Relaxed structures: Pm-3m Ti3AlN(111) on I4/mmm In(101)

1 cell of Ti3AlN(111) on 3 of In(101), with [1-10] along [1-3-1]; the film is strained by −0.8% and −1.5% in the plane and +1.2% along its normal. The learned potential PET-MAD placed the film on the substrate, for up to three pairs of terminations. DFT then relaxed up to 6 Å on each side of the interface, with the rest of the substrate held and the rest of the film rigid, and the same atoms of each slab alone.

The interface (5 Al, 15 In, 5 N and 15 Ti atoms), relaxed in r2SCAN+rVV10:
40
Lattice="4.9605 2.8819 0 -4.9605 2.8819 0 0 0 38.4" pbc="T T F"
In -1.653 1.05 7.292
In 1.653 1.05 7.292
In 0 3.932 7.292
In 0 0.064 9.999
In -1.653 2.946 9.999
In 1.654 2.946 9.999
In -3.307 1.969 12.63
In 0 1.969 12.63
In 3.307 1.969 12.63
In -3.28 3.787 15.242
In 3.328 3.793 15.25
In 0.026 3.775 15.343
In -1.665 1.096 18.149
In 1.674 1.102 18.121
In -0.035 4.17 18.273
Ti 0.043 0.902 20.576
Ti -2.445 2.392 20.6
Ti 2.564 2.359 20.579
Al 0.051 3.791 20.891
N -3.283 3.843 21.812
Al -1.632 0.956 22.96
Ti -4.103 2.42 23.076
Ti 0.859 2.375 23.08
Ti -1.65 3.836 23.068
N 0.019 3.841 24.236
Ti -0.823 2.402 25.435
Ti 4.139 2.407 25.432
Ti 1.661 3.848 25.45
Al -3.294 3.844 25.455
N -1.643 0.963 26.648
Ti 0.014 0.961 27.84
Ti -2.468 2.404 27.849
Ti 2.492 2.403 27.848
Al 0.01 3.845 27.828
N -3.295 3.846 29.068
Al -1.646 0.963 30.179
Ti -4.13 2.411 30.305
Ti 0.833 2.394 30.311
Ti -1.661 3.84 30.323
N 0.013 3.845 31.219

The strained slab of Pm-3m Ti3AlN(111) alone (5 Al, 5 N and 15 Ti atoms), relaxed in r2SCAN+rVV10:
25
Lattice="4.9605 2.8819 0 -4.9605 2.8819 0 0 0 24" pbc="T T F"
Al 0.016 3.829 6.597
Ti 0.011 0.947 6.823
Ti -2.466 2.391 6.835
Ti 2.494 2.385 6.835
N -3.303 3.828 7.956
Al 3.315 3.828 9.101
Ti 0.835 2.386 9.163
Ti -1.646 3.828 9.16
Ti 0.835 5.271 9.164
N 0.01 3.828 10.348
Ti -0.82 2.383 11.544
Ti 1.668 3.827 11.548
Ti -0.82 5.27 11.546
Al -3.296 3.827 11.558
N 3.319 3.827 12.758
Al 0.012 3.827 13.938
Ti 0.016 0.944 13.951
Ti -2.466 2.387 13.959
Ti 2.493 2.386 13.958
N -3.294 3.829 15.178
Al 3.315 3.828 16.29
Ti 0.834 2.376 16.421
Ti -1.66 3.823 16.433
Ti 0.831 5.276 16.416
N 0.014 3.827 17.33

The interface (5 Al, 15 In, 5 N and 15 Ti atoms), relaxed in r2SCAN+rVV10:
40
Lattice="4.9605 2.8819 0 -4.9605 2.8819 0 0 0 38.4" pbc="T T F"
In -1.653 1.05 7.618
In 1.653 1.05 7.618
In 0 3.932 7.618
In 0 0.064 10.326
In -1.653 2.946 10.326
In 1.654 2.946 10.326
In -3.307 1.969 12.957
In 0 1.969 12.957
In 3.307 1.969 12.957
In 3.549 3.646 15.509
In 0.263 3.613 15.755
In -3.026 3.591 15.985
In 3.812 3.436 18.489
In 0.525 3.471 18.944
In -2.8 3.453 19.034
N 3.819 3.393 20.731
Ti 0.571 0.505 21.585
Ti 2.978 1.916 21.614
Ti -1.987 1.995 21.605
Al 0.517 3.385 21.834
N -2.796 3.391 22.86
Ti 1.34 1.924 24.108
Ti -1.15 3.369 24.107
Al 3.822 3.38 24.081
Ti 1.346 4.823 24.09
N 0.521 3.385 25.293
Ti -0.302 1.94 26.501
Al -2.783 3.38 26.5
Ti 2.177 3.38 26.5
Ti -0.303 4.822 26.501
N 3.829 3.383 27.694
Ti 0.523 0.499 28.876
Ti -1.958 1.943 28.878
Ti 3.001 1.943 28.877
Al 0.52 3.385 28.884
N -2.785 3.386 30.066
Ti 1.337 1.949 31.218
Ti -1.135 3.384 31.237
Ti 1.337 4.824 31.22
Al 3.824 3.386 31.382

The strained slab of Pm-3m Ti3AlN(111) alone (5 Al, 5 N and 15 Ti atoms), relaxed in r2SCAN+rVV10:
25
Lattice="4.9605 2.8819 0 -4.9605 2.8819 0 0 0 24" pbc="T T F"
N -1.013 0.635 6.706
Ti 0.679 0.635 7.557
Ti 3.114 2.049 7.56
Ti -1.847 2.103 7.561
Al 0.648 3.517 7.704
N -2.661 3.517 8.8
Al -1.011 0.636 10.006
Ti -3.486 2.088 10.049
Ti 1.474 2.064 10.049
Ti -1.018 3.518 10.046
N 0.644 3.518 11.231
Ti -0.181 2.077 12.443
Al -2.662 3.517 12.442
Ti 2.299 3.518 12.442
Ti -0.181 4.959 12.443
N -1.01 0.638 13.636
Ti 0.645 0.636 14.818
Ti -1.837 2.081 14.82
Ti 3.123 2.081 14.819
Al 0.642 3.523 14.826
N -2.663 3.524 16.008
Ti -3.502 2.08 17.162
Ti 1.459 2.086 17.16
Ti -1.014 3.522 17.179
Al -1.015 0.642 17.324
